Relaxed crystal structures

Zn2SnSiN4 (P42/nnm), relaxed in r2SCAN+rVV10:
{"group": "P4_2/nnm", "origin": 2, "cell": {"a": 4.406, "c": 9.881}, "sites": [["Zn", "4d", 0.25, 0.25, 0], ["Sn", "2a", 0.25, 0.75, 0.25], ["Si", "2b", 0.75, 0.25, 0.25], ["N", "8m", 0.0311, 0.9689, 0.6395]]}

Zn2SnSiN4 (I-4), relaxed in r2SCAN+rVV10:
{"group": "I-4", "cell": {"a": 4.577, "c": 8.919}, "sites": [["Zn", "2a", 0, 0, 0], ["Zn", "2c", 0, 0.5, 0.25], ["Sn", "2d", 0, 0.5, 0.75], ["Si", "2b", 0, 0, 0.5], ["N", "8g", 0.2756, 0.2802, 0.1126]]}

Zn2SnSiN4 (P21/c), relaxed in r2SCAN+rVV10:
{"group": "P2_1/n", "cell": {"a": 6.496, "b": 11.133, "c": 5.318, "beta": 90.85}, "sites": [["Sn", "4e", 0.499, 0.1642, 0.3096], ["Zn", "4e", 0.9945, 0.1638, 0.3063], ["Zn", "4e", 0.7373, 0.425, 0.2165], ["Si", "4e", 0.246, 0.4127, 0.3097], ["N", "4e", 0.0235, 0.338, 0.2022], ["N", "4e", 0.4649, 0.3386, 0.1991], ["N", "4e", 0.2435, 0.0581, 0.3022], ["N", "4e", 0.7474, 0.0895, 0.1389]]}

Zn2SnSiN4 (P21), relaxed in r2SCAN+rVV10:
{"group": "P112_1", "cell": {"a": 5.557, "b": 6.5, "c": 5.17, "gamma": 89.46}, "sites": [["Si", "2a", 0.0798, 0.1139, 0], ["Sn", "2a", 0.5842, 0.3591, 0.0066], ["Zn", "2a", 0.0724, 0.6323, 0.0045], ["Zn", "2a", 0.5988, 0.8816, 0.0055], ["N", "2a", 0.0623, 0.0934, 0.3428], ["N", "2a", 0.5758, 0.3712, 0.4021], ["N", "2a", 0.0593, 0.6544, 0.4001], ["N", "2a", 0.6228, 0.8838, 0.3962]]}
